Relaxed surfaces of Hf2ZrC3 (P-3m1)

Miller indices refer to the conventional cell with roughly a = 3.3 Å, c = 8.1 Å. A slab's termination, or an adsorbate's site, needn't be the most stable one. Unless it was free, the lattice is the bulk crystal's, which may come from another functional.

A (10-12) slab (12 C, 8 Hf and 4 Zr atoms), relaxed in r2SCAN:
24
Lattice="3.298 0 0 0 9.8955 0 0 0 22.0267" pbc="T T F"
C 1.649 1.647 7.541
C 1.649 4.922 7.514
C 1.649 8.278 7.535
Hf 0 0.011 7.622
Hf 0 3.285 7.609
Zr 0 6.605 7.576
C 0 0.002 9.848
C 0 3.278 9.832
C 0 6.62 9.839
Hf 1.649 1.643 9.872
Zr 1.649 4.951 9.859
Hf 1.649 8.254 9.864
C 1.649 1.63 12.188
Zr 0 3.299 12.168
C 1.649 4.972 12.195
Hf 0 6.607 12.155
C 1.649 8.248 12.178
Hf 0 9.891 12.163
Hf 1.649 4.965 14.418
Hf 1.649 8.239 14.405
Zr 1.649 1.645 14.451
C 0 3.328 14.512
C 0 6.603 14.486
C 0 9.868 14.492

A (10-12) slab with O added as an adsorbate (24 C, 16 Hf, 1 O and 8 Zr atoms), relaxed in r2SCAN with the first 24 atoms held:
49
Lattice="6.5959 0 0 0 9.8955 0 0 0 22.0267" pbc="T T F"
C 1.649 1.647 6.291
C 4.947 1.647 6.291
C 1.649 4.922 6.264
C 4.947 4.922 6.264
Zr 0 6.605 6.326
Zr 3.298 6.605 6.326
C 1.649 8.278 6.285
C 4.947 8.278 6.285
Hf 0 0.011 6.372
Hf 3.298 0.011 6.372
Hf 0 3.285 6.359
Hf 3.298 3.285 6.359
C 0 0.002 8.598
C 3.298 0.002 8.598
Hf 1.649 1.643 8.622
Hf 4.947 1.643 8.622
C 0 3.278 8.582
C 3.298 3.278 8.582
Zr 1.649 4.951 8.609
Zr 4.947 4.951 8.609
C 0 6.62 8.589
C 3.298 6.62 8.589
Hf 1.649 8.254 8.614
Hf 4.947 8.254 8.614
Hf 0 0.004 10.918
Hf 3.298 0.008 10.911
C 1.655 1.634 10.934
C 4.941 1.634 10.934
Zr 0 3.278 10.947
Zr 3.298 3.295 10.92
Hf 0 6.61 10.897
Hf 3.298 6.625 10.886
C 1.654 8.25 10.922
C 4.942 8.25 10.922
C 1.646 4.972 10.959
C 4.95 4.972 10.959
Hf 1.645 8.252 13.145
Hf 4.951 8.252 13.145
Zr 1.654 1.636 13.245
Zr 4.942 1.636 13.245
Hf 1.688 5.019 13.153
Hf 4.908 5.019 13.153
C 0 6.601 13.228
C 3.298 6.598 13.224
C 0 9.796 13.188
C 3.298 9.878 13.241
C 3.298 3.321 13.265
C 0 3.353 13.299
O 0 2.53 14.438

A (10-12) slab with O added as an adsorbate (24 C, 16 Hf, 1 O and 8 Zr atoms), relaxed in r2SCAN with the first 24 atoms held:
49
Lattice="6.5959 0 0 0 9.8955 0 0 0 22.0267" pbc="T T F"
C 1.649 1.647 6.291
C 4.947 1.647 6.291
C 1.649 4.922 6.264
C 4.947 4.922 6.264
Zr 0 6.605 6.326
Zr 3.298 6.605 6.326
C 1.649 8.278 6.285
C 4.947 8.278 6.285
Hf 0 0.011 6.372
Hf 3.298 0.011 6.372
Hf 0 3.285 6.359
Hf 3.298 3.285 6.359
C 0 0.002 8.598
C 3.298 0.002 8.598
Hf 1.649 1.643 8.622
Hf 4.947 1.643 8.622
C 0 3.278 8.582
C 3.298 3.278 8.582
Zr 1.649 4.951 8.609
Zr 4.947 4.951 8.609
C 0 6.62 8.589
C 3.298 6.62 8.589
Hf 1.649 8.254 8.614
Hf 4.947 8.254 8.614
C 1.645 1.621 10.931
C 4.945 1.624 10.945
Zr 0.019 3.3 10.949
Zr 3.286 3.299 10.929
C 1.646 4.98 10.938
Hf 3.286 6.612 10.893
Hf 6.593 6.607 10.902
C 1.647 8.248 10.936
C 4.944 8.248 10.93
Hf 3.286 9.887 10.903
Hf 6.593 9.891 10.911
C 4.946 4.978 10.952
Hf 4.899 5.01 13.147
Zr 1.649 1.638 13.235
Zr 4.899 1.6 13.18
C 3.38 3.324 13.206
Hf 1.656 4.977 13.202
C 0.008 6.604 13.233
C 3.293 6.601 13.234
Hf 1.636 8.239 13.159
Hf 4.941 8.238 13.151
C 0.009 9.866 13.239
C 3.293 9.872 13.238
C 6.582 3.328 13.27
O 0.787 3.344 14.422

A (10-12) slab with O added as an adsorbate (24 C, 16 Hf, 1 O and 8 Zr atoms), relaxed in r2SCAN with the first 24 atoms held:
49
Lattice="6.5959 0 0 0 9.8955 0 0 0 22.0267" pbc="T T F"
C 1.649 1.647 6.291
C 4.947 1.647 6.291
C 1.649 4.922 6.264
C 4.947 4.922 6.264
Zr 0 6.605 6.326
Zr 3.298 6.605 6.326
C 1.649 8.278 6.285
C 4.947 8.278 6.285
Hf 0 0.011 6.372
Hf 3.298 0.011 6.372
Hf 0 3.285 6.359
Hf 3.298 3.285 6.359
C 0 0.002 8.598
C 3.298 0.002 8.598
Hf 1.649 1.643 8.622
Hf 4.947 1.643 8.622
C 0 3.278 8.582
C 3.298 3.278 8.582
Zr 1.649 4.951 8.609
Zr 4.947 4.951 8.609
C 0 6.62 8.589
C 3.298 6.62 8.589
Hf 1.649 8.254 8.614
Hf 4.947 8.254 8.614
Zr 3.298 3.303 10.92
C 1.658 4.969 10.944
C 4.938 4.969 10.944
Hf 0 6.598 10.911
Hf 3.298 6.597 10.9
C 1.654 8.248 10.921
C 4.942 8.248 10.921
Hf 0 9.888 10.904
Hf 3.298 9.874 10.894
C 1.647 1.628 10.951
C 4.949 1.628 10.951
Zr 0 3.319 10.952
Hf 1.644 8.226 13.143
Hf 4.952 8.226 13.143
Zr 1.686 1.588 13.185
Zr 4.91 1.588 13.185
Hf 1.661 4.979 13.208
Hf 4.935 4.979 13.208
C 3.298 6.601 13.237
C 0 6.684 13.18
C 0 9.872 13.236
C 3.298 9.878 13.229
C 0 3.305 13.267
C 3.298 3.337 13.268
O 0 4.124 14.411
